Relaxed surfaces of Ag2SiF6 (P-3m1)

Miller indices refer to the conventional cell with roughly a = 5.2 Å, c = 4.4 Å. A slab's termination, or an adsorbate's site, needn't be the most stable one. Unless it was free, the lattice is the bulk crystal's, which may come from another functional.

A (10-10) slab (6 Ag, 18 F and 3 Si atoms), relaxed in r2SCAN+rVV10 with the first 9 atoms held:
27
Lattice="4.4317 0 0 0 5.2057 0 0 0 26.4221" pbc="T T F"
Ag 1.42 0 11.708
F 0.962 2.603 11.817
F 3.469 1.396 12.514
F 3.469 3.81 12.514
Si 0 2.603 13.211
F 0.962 1.396 13.908
F 0.962 3.81 13.908
F 3.469 2.603 14.605
Ag 3.011 0 14.714
F 1.051 0 7.534
F 3.47 1.235 7.748
Ag 1.463 2.603 7.679
F 3.47 3.971 7.748
Si 4.216 0 8.611
F 0.556 1.202 9.573
F 0.556 4.004 9.573
F 2.967 0 9.764
Ag 2.912 2.603 10.221
Ag 1.519 2.603 16.201
F 1.465 0 16.658
F 3.876 1.202 16.849
F 3.876 4.004 16.849
Si 0.216 0 17.811
F 0.962 1.235 18.674
Ag 2.969 2.603 18.743
F 0.962 3.971 18.674
F 3.381 0 18.888

A (0001) slab (6 Ag, 18 F and 3 Si atoms), relaxed in r2SCAN+rVV10 with the first 9 atoms held:
27
Lattice="5.2057 0 0 -2.6029 4.5083 0 0 0 26.1042" pbc="T T F"
Ag 0 3.006 11.632
F 1.207 0.697 12.09
F 3.999 0.697 12.09
F 2.603 3.115 12.09
Si 0 0 13.052
F 0 1.394 14.014
F -1.396 3.811 14.014
F 1.396 3.811 14.014
Ag 2.603 1.503 14.473
Ag 0 3.006 7.51
F 1.201 0.693 7.637
F 4.005 0.693 7.637
F 2.603 3.121 7.637
Si 0 0 8.585
F 0 1.388 9.58
F -1.401 3.814 9.58
F 1.401 3.814 9.58
Ag 2.603 1.503 10.025
Ag 0 3.006 16.079
F 1.202 0.694 16.524
F 4.004 0.694 16.524
F 2.603 3.12 16.524
Si 0 0 17.519
F 0 1.387 18.467
F -1.402 3.815 18.467
F 1.402 3.815 18.467
Ag 2.603 1.503 18.594

A (11-21) slab (10 Ag, 30 F and 5 Si atoms), relaxed in r2SCAN+rVV10 with the first 17 atoms held:
45
Lattice="6.8366 0 0 0.8908 6.7783 0 0 0 26.4336" pbc="T T F"
F 5.122 3.566 11.526
F 7.288 4.539 11.46
F 1.186 0.113 11.689
Ag 3.793 1.329 11.692
Ag 2.843 4.493 12.497
F 5.45 5.708 12.5
F 6.185 1.282 12.729
F 1.515 2.255 12.663
Si 0.891 0.781 13.217
F 2.434 0.281 13.704
F 1.158 6.086 13.77
F 4.059 2.633 13.933
Ag 6.666 3.848 13.936
Ag 4.825 0.234 14.742
F 0.596 1.449 14.745
F 4.387 4.775 14.908
F 2.221 3.802 14.974
F 3.016 1.476 7.245
F 3.543 3.757 8.033
Ag 4.306 6.047 8.115
F 1.292 2.979 8.169
Si 2.775 2.38 8.634
F 1.941 0.983 9.304
F 4.23 1.751 9.253
F 6.004 4.402 9.437
Ag 1.824 5.417 9.578
Ag 6.677 2.019 10.139
F 2.55 3.146 10.167
F 6.407 6.506 10.416
F 4.195 5.563 10.516
Si 5.751 5.046 10.971
Si 3.758 3.295 15.463
F 5.314 2.778 15.918
F 3.102 1.835 16.018
F 6.959 5.195 16.267
Ag 2.832 6.322 16.294
Ag 0.849 2.924 16.855
F 3.505 3.939 16.997
F 6.677 0.58 17.13
F 5.279 6.59 17.18
Si 6.734 5.961 17.8
Ag 5.203 2.294 18.318
F 1.381 5.362 18.265
F 5.966 4.584 18.4
F 5.602 0.087 19.188

A (01-12) slab (12 Ag, 36 F and 6 Si atoms), relaxed in r2SCAN+rVV10 with the first 24 atoms held:
54
Lattice="5.2057 0 0 0 10.0468 0 0 0 26.6851" pbc="T T F"
Ag 0 7.976 10.972
F 1.207 2.156 11.177
F 3.999 2.156 11.177
F 1.396 5.8 11.531
F 3.81 5.8 11.531
Ag 2.603 10.026 11.736
F 0 0.28 12.099
Si 0 1.955 12.348
F 0 3.63 12.597
Ag 2.603 3.93 12.96
F 1.396 8.156 13.166
F 3.81 8.156 13.166
F 1.207 1.754 13.519
F 3.999 1.754 13.519
Ag 0 5.98 13.725
F 2.603 6.28 14.088
Si 2.603 7.956 14.337
F 2.603 9.631 14.586
Ag 0 9.931 14.949
F 1.207 4.11 15.154
F 3.999 4.11 15.154
F 1.396 7.755 15.508
F 3.81 7.755 15.508
Ag 2.603 1.934 15.714
F 1.232 0.361 7.274
F 3.974 0.361 7.274
Ag 2.603 8.339 8.051
F 0 8.506 8.09
Si 0 0.132 8.362
F 0 1.818 8.715
Ag 2.603 1.916 9.001
F 1.402 6.157 9.177
F 3.804 6.157 9.177
F 1.187 9.923 9.592
F 4.019 9.923 9.592
Ag 0 4.108 9.875
F 2.603 4.29 10.097
Si 2.603 5.987 10.334
F 2.603 7.667 10.591
F 0 2.243 16.094
Si 0 3.924 16.351
F 0 5.621 16.588
Ag 2.603 5.803 16.81
F 1.416 10.034 17.093
F 3.79 10.034 17.093
F 1.201 3.753 17.508
F 4.005 3.753 17.508
Ag 0 7.994 17.685
F 2.603 8.092 17.97
Si 2.603 9.778 18.323
F 2.603 1.405 18.595
Ag 0 1.572 18.634
F 1.371 9.549 19.411
F 3.834 9.549 19.411

A (11-22) slab (14 Ag, 42 F and 7 Si atoms), relaxed in r2SCAN+rVV10 with the first 25 atoms held:
63
Lattice="6.8366 0 0 0 9.0166 0 0 0 27.5537" pbc="T T F"
Ag 3.793 3.006 11.484
F 2.578 0.697 11.917
F 2.434 5.205 12.04
F 6.185 3.811 12.139
Si 0.891 4.508 12.09
F 6.041 8.32 12.262
Ag 4.825 6.011 12.695
F 1.515 3.115 12.822
F 5.122 1.394 13.044
Ag 1.812 7.514 13.171
F 0.596 5.205 13.605
F 0.452 0.697 13.727
Si 5.745 0 13.777
F 4.203 8.32 13.826
F 4.059 3.811 13.949
Ag 2.843 1.503 14.382
F 6.369 7.623 14.51
F 3.14 5.902 14.731
Ag 6.666 3.006 14.858
F 5.45 0.697 15.292
F 5.306 5.205 15.414
F 2.221 3.811 15.514
Si 3.763 4.508 15.464
F 2.077 8.32 15.636
Ag 0.861 6.011 16.07
F 5.683 3.941 7.154
F 4.284 5.827 7.962
Ag 1.173 3.426 8.198
F 3.561 3.596 8.38
Si 5.013 4.451 8.575
F 6.456 5.391 8.859
F 2.955 8.282 8.878
F 5.72 3.109 9.361
Ag 2.197 5.982 9.387
F 2.152 1.441 9.673
Ag 5.581 7.384 9.945
F 4.452 4.964 10.153
Si 2.763 0.03 10.347
F 4.353 0.614 10.281
F 1.172 8.421 10.456
F 1.222 3.819 10.585
Ag 6.716 1.518 10.99
F 3.336 7.599 11.113
F 0.272 5.905 11.374
F 4.382 3.111 16.179
F 1.318 1.418 16.441
Ag 4.774 7.499 16.564
F 3.432 5.198 16.968
F 3.483 0.596 17.098
Si 1.892 8.987 17.206
F 0.301 8.402 17.272
F 0.203 4.053 17.4
Ag 5.91 1.632 17.609
F 2.503 7.575 17.881
Ag 2.457 3.035 18.166
F 5.771 5.907 18.192
F 1.699 0.735 18.675
F 5.035 3.626 18.695
Si 6.478 4.566 18.979
F 1.093 5.421 19.174
Ag 3.481 5.591 19.356
F 0.37 3.189 19.592
F 5.808 5.075 20.4

A (0001) slab (10 Ag, 30 F and 5 Si atoms), relaxed in r2SCAN+rVV10 with the first 17 atoms held:
45
Lattice="5.2057 0 0 -2.6029 4.5083 0 0 0 34.9675" pbc="T T F"
F 0 1.394 14.014
F -1.396 3.811 14.014
F 1.396 3.811 14.014
Ag 2.603 1.503 14.473
Ag 0 3.006 16.063
F 1.207 0.697 16.521
F 3.999 0.697 16.521
F 2.603 3.115 16.521
Si 0 0 17.484
F 0 1.394 18.446
F -1.396 3.811 18.446
F 1.396 3.811 18.446
Ag 2.603 1.503 18.904
Ag 0 3.006 20.495
F 1.207 0.697 20.953
F 3.999 0.697 20.953
F 2.603 3.115 20.953
Ag 0 3.006 7.51
F 1.201 0.694 7.637
F 4.004 0.694 7.637
F 2.603 3.121 7.637
Si 0 0 8.585
F 0 1.388 9.58
F -1.401 3.814 9.58
F 1.401 3.814 9.58
Ag 2.603 1.503 10.025
Ag 0 3.006 11.634
F 1.207 0.697 12.089
F 3.999 0.697 12.089
F 2.603 3.114 12.089
Si 0 0 13.051
Si 0 0 21.916
F 0 1.394 22.879
F -1.396 3.811 22.879
F 1.396 3.811 22.879
Ag 2.603 1.503 23.333
Ag 0 3.006 24.943
F 1.202 0.694 25.388
F 4.003 0.694 25.388
F 2.603 3.12 25.388
Si 0 0 26.382
F 0 1.387 27.331
F -1.401 3.815 27.331
F 1.401 3.815 27.331
Ag 2.603 1.503 27.458
